Relaxed crystal structures

Rb2OsCl6 (I4/mmm), relaxed in r2SCAN+rVV10:
{"group": "I4/mmm", "cell": {"a": 7.104, "c": 9.439}, "sites": [["Rb", "4d", 0, 0.5, 0.25], ["Os", "2a", 0, 0, 0], ["Cl", "4e", 0, 0, 0.2446], ["Cl", "8h", 0.2347, 0.2347, 0]]}

OsCl4 (Cmmm), relaxed in r2SCAN+rVV10:
{"group": "Cmmm", "cell": {"a": 8.17, "b": 7.945, "c": 3.585}, "sites": [["Os", "2a", 0, 0, 0], ["Cl", "4h", 0.191, 0, 0.5], ["Cl", "4i", 0, 0.2846, 0]]}

OsCl4 (I4/mmm), relaxed in r2SCAN+rVV10:
{"group": "I4/mmm", "cell": {"a": 4.829, "c": 9.945}, "sites": [["Os", "2a", 0, 0, 0], ["Cl", "4c", 0, 0.5, 0], ["Cl", "4e", 0, 0, 0.2259]]}

OsCl5 (C2/m), relaxed in r2SCAN+rVV10:
{"group": "C2/m", "cell": {"a": 5.973, "b": 17.264, "c": 5.65, "beta": 88.2}, "sites": [["Os", "4g", 0, 0.1062, 0], ["Cl", "4i", 0.1578, 0, 0.2249], ["Cl", "8j", 0.6906, 0.1002, 0.2448], ["Cl", "8j", 0.1627, 0.1919, 0.235]]}

RbPdCl3 (Pm-3m), relaxed in r2SCAN+rVV10:
{"group": "Pm-3m", "cell": {"a": 4.932}, "sites": [["Rb", "1a", 0, 0, 0], ["Pd", "1b", 0.5, 0.5, 0.5], ["Cl", "3c", 0, 0.5, 0.5]]}

Rb2PdCl4 (I4/mmm), relaxed in r2SCAN+rVV10:
{"group": "I4/mmm", "cell": {"a": 4.974, "c": 15.721}, "sites": [["Rb", "4e", 0, 0, 0.361], ["Pd", "2a", 0, 0, 0], ["Cl", "4c", 0, 0.5, 0], ["Cl", "4e", 0, 0, 0.1546]]}

Rb5Pd2Cl9 (C2/m), relaxed in r2SCAN+rVV10:
{"group": "C2/m", "cell": {"a": 16.793, "b": 4.923, "c": 11.261, "beta": 97.73}, "sites": [["Rb", "2d", 0, 0.5, 0.5], ["Rb", "4i", 0.3807, 0, 0.0621], ["Rb", "4i", 0.7449, 0, 0.3258], ["Pd", "4i", 0.0655, 0, 0.2116], ["Cl", "2a", 0, 0, 0], ["Cl", "4i", 0.1373, 0, 0.4253], ["Cl", "4i", 0.9302, 0, 0.2767], ["Cl", "4i", 0.199, 0, 0.1313], ["Cl", "4i", 0.5616, 0, 0.2121]]}

Rb5Pd2Cl9 (C2/m), relaxed in r2SCAN:
{"group": "C2/m", "cell": {"a": 16.937, "b": 4.964, "c": 11.422, "beta": 98.06}, "sites": [["Rb", "2d", 0, 0.5, 0.5], ["Rb", "4i", 0.3807, 0, 0.0615], ["Rb", "4i", 0.7453, 0, 0.3264], ["Pd", "4i", 0.0654, 0, 0.2108], ["Cl", "2a", 0, 0, 0], ["Cl", "4i", 0.1369, 0, 0.4234], ["Cl", "4i", 0.9309, 0, 0.275], ["Cl", "4i", 0.1985, 0, 0.1334], ["Cl", "4i", 0.5621, 0, 0.2112]]}

Rb5Pd2Cl9 (I4/mmm), relaxed in r2SCAN+rVV10:
{"group": "I4/mmm", "cell": {"a": 4.922, "c": 38.456}, "sites": [["Rb", "2a", 0, 0, 0], ["Rb", "4e", 0, 0, 0.4132], ["Rb", "4e", 0, 0, 0.2956], ["Pd", "4e", 0, 0, 0.1466], ["Cl", "2b", 0, 0, 0.5], ["Cl", "4e", 0, 0, 0.0821], ["Cl", "4e", 0, 0, 0.2111], ["Cl", "8g", 0, 0.5, 0.1462]]}

Rb5Pd2Cl9 (P2/m), relaxed in r2SCAN+rVV10:
{"group": "P2/m", "cell": {"a": 8.183, "b": 4.158, "c": 14.979, "beta": 96.81}, "sites": [["Rb", "1b", 0, 0.5, 0], ["Rb", "2n", 0.3541, 0.5, 0.2997], ["Rb", "2n", 0.2169, 0.5, 0.5499], ["Pd", "2m", 0.9108, 0, 0.2304], ["Cl", "1g", 0.5, 0, 0.5], ["Cl", "2m", 0.153, 0, 0.1644], ["Cl", "2m", 0.7617, 0, 0.0924], ["Cl", "2m", 0.0645, 0, 0.3762], ["Cl", "2m", 0.6653, 0, 0.2928]]}
